Relaxed structures from a DFT study of the aqueous cleavage of the Hf-O bond of Hf(OH)3-OZr(OH)3 (a cluster model of doped or mixed HfO2) by F⁻; 3 further explicit waters

They can include metastable forms and fragments. Learned potentials proposed many of the starting structures.

The reactants' complex (1 F, 12 H, 1 Hf, 10 O and 1 Zr atoms, charge -1, singlet), relaxed in B3LYP-D4 in a continuum of water:
25
pbc="F F F"
O -0.423 -1.386 2.389
Zr -0.331 0.59 1.735
O 1.665 0.713 1.751
O -1.258 1.452 3.301
O -1.166 0.088 0.013
Hf -0.667 -1.002 -1.574
O -0.477 0.542 -2.845
O -2.043 -2.082 -2.58
O -0.742 -2.667 0.101
F 0.662 2.613 -1.553
O 2.567 0.883 -0.906
O 1.314 -1.515 -1.686
O -0.361 2.668 0.718
H -0.971 -1.674 3.132
H 2.1 0.778 0.868
H -2.194 1.697 3.332
H -0.084 1.372 -2.478
H -2.651 -2.739 -2.214
H -0.174 -3.45 0.036
H 2.194 0.022 -1.206
H 1.887 1.551 -1.181
H 1.662 -2.25 -1.161
H -0.609 -2.28 1.024
H 0.044 3.399 1.208
H 0.055 2.678 -0.224

The products' complex (1 F, 12 H, 1 Hf, 10 O and 1 Zr atoms, charge -1, singlet), relaxed in B3LYP-D4 in a continuum of water:
25
pbc="F F F"
O -1.616 0.475 3.959
Zr -1.494 0.22 1.931
O 0.545 0.793 2.073
O -1.49 1.671 0.414
O -1.063 -1.638 1.365
Hf 1.484 -0.535 -1.846
O -0.174 -1.577 -1.211
O 0.33 1.354 -1.353
O 0.825 -0.608 -3.767
F 2.891 0.855 -2.306
O 2.041 -0.273 0.331
O 2.843 -2.038 -1.862
O -3.53 0.157 1.735
H -2.494 0.466 4.366
H 0.8 1.718 2.195
H -2.348 1.862 0.006
H -0.944 -1.729 -1.775
H -0.411 1.473 -0.649
H 1.296 -0.214 -4.514
H 2.526 -0.992 0.762
H 1.439 0.173 1.048
H 2.64 -2.951 -1.617
H 0.816 2.191 -1.394
H -0.724 -1.713 0.433
H -4.19 0.86 1.674

An intermediate (1 F, 12 H, 1 Hf, 10 O and 1 Zr atoms, charge -1, singlet), relaxed in B3LYP-D4 in a continuum of water:
25
pbc="F F F"
O -0.819 -0.203 -2.202
Zr 0.925 0.616 -1.463
O 2.738 0.878 -2.336
O 0.279 2.545 -1.6
O 0.885 0.452 0.466
Hf -0.203 -0.705 1.754
O 0.424 -2.409 0.66
O 1.196 -0.753 3.232
O -1.929 -0.808 0.142
F -1.446 -1.921 2.83
O -1.609 2.945 0.465
O -1.299 0.961 2.363
O 1.522 -1.632 -1.518
H -0.797 -0.978 -2.782
H 3.406 0.185 -2.436
H 0.044 3.021 -2.409
H -0.136 -3.194 0.589
H 2.018 -0.25 3.159
H -2.617 -0.145 0.312
H -0.945 2.793 -0.244
H -1.469 2.221 1.125
H -2.141 0.864 2.828
H -1.603 -0.624 -0.79
H 1.105 -2.043 -0.67
H 2.472 -1.816 -1.473

An intermediate (1 F, 12 H, 1 Hf, 10 O and 1 Zr atoms, charge -1, singlet), relaxed in B3LYP-D4 in a continuum of water:
25
pbc="F F F"
O -2.881 -1.577 0.977
Zr -1.283 -1.646 -0.287
O -2.026 -3.068 -1.46
O 0.349 -2.615 0.328
O -0.598 0.074 0.906
Hf 1.305 1.124 1.068
O 1.295 0.786 -1.229
O 3.1 2.001 0.688
O 2.074 -0.778 1.322
F 0.196 2.785 0.552
O -1.776 2.354 -1.332
O 1.179 1.635 3.021
O -1.018 -0.284 -1.849
H -3.657 -2.123 0.787
H -2.644 -3.489 -2.067
H 1.052 -2.036 0.725
H 0.448 0.368 -1.58
H 3.524 2.072 -0.177
H 3.019 -0.944 1.207
H -1.573 1.417 -1.554
H -1.098 2.577 -0.66
H 1.5 1.072 3.738
H -1.337 0.619 1.217
H -1.18 -0.586 -2.755
H 2.03 0.262 -1.583

A reactant or product on its own (6 H, 1 Hf, 7 O and 1 Zr atoms, singlet), relaxed in B3LYP-D4 in a continuum of water:
15
pbc="F F F"
O -1.975 -2.887 -0.229
Zr -0.403 -1.79 -0.796
O 0.072 -2.306 -2.667
O 1.134 -1.965 0.451
O -0.784 0.139 -0.648
Hf 0.028 1.601 0.391
O 1.458 0.674 1.455
O -1.254 2.484 1.63
O 0.825 2.914 -0.877
H -2.356 -2.928 0.66
H 0.867 -2.047 -3.155
H 2.236 1.093 1.85
H 1.419 -1.141 0.905
H -2.195 2.296 1.75
H 0.927 3.863 -0.72

A reactant or product on its own (4 H, 4 O and 1 Zr atoms, singlet), relaxed in B3LYP-D4 in a continuum of water:
9
pbc="F F F"
O 0.439 1.764 -0.795
Zr -0.003 -0.001 0.002
O 1.582 -0.819 0.875
O -1.381 0.167 1.425
O -0.651 -1.121 -1.505
H 0.329 2.637 -0.39
H 2.517 -0.621 0.716
H -2.339 0.059 1.326
H -0.492 -2.065 -1.654
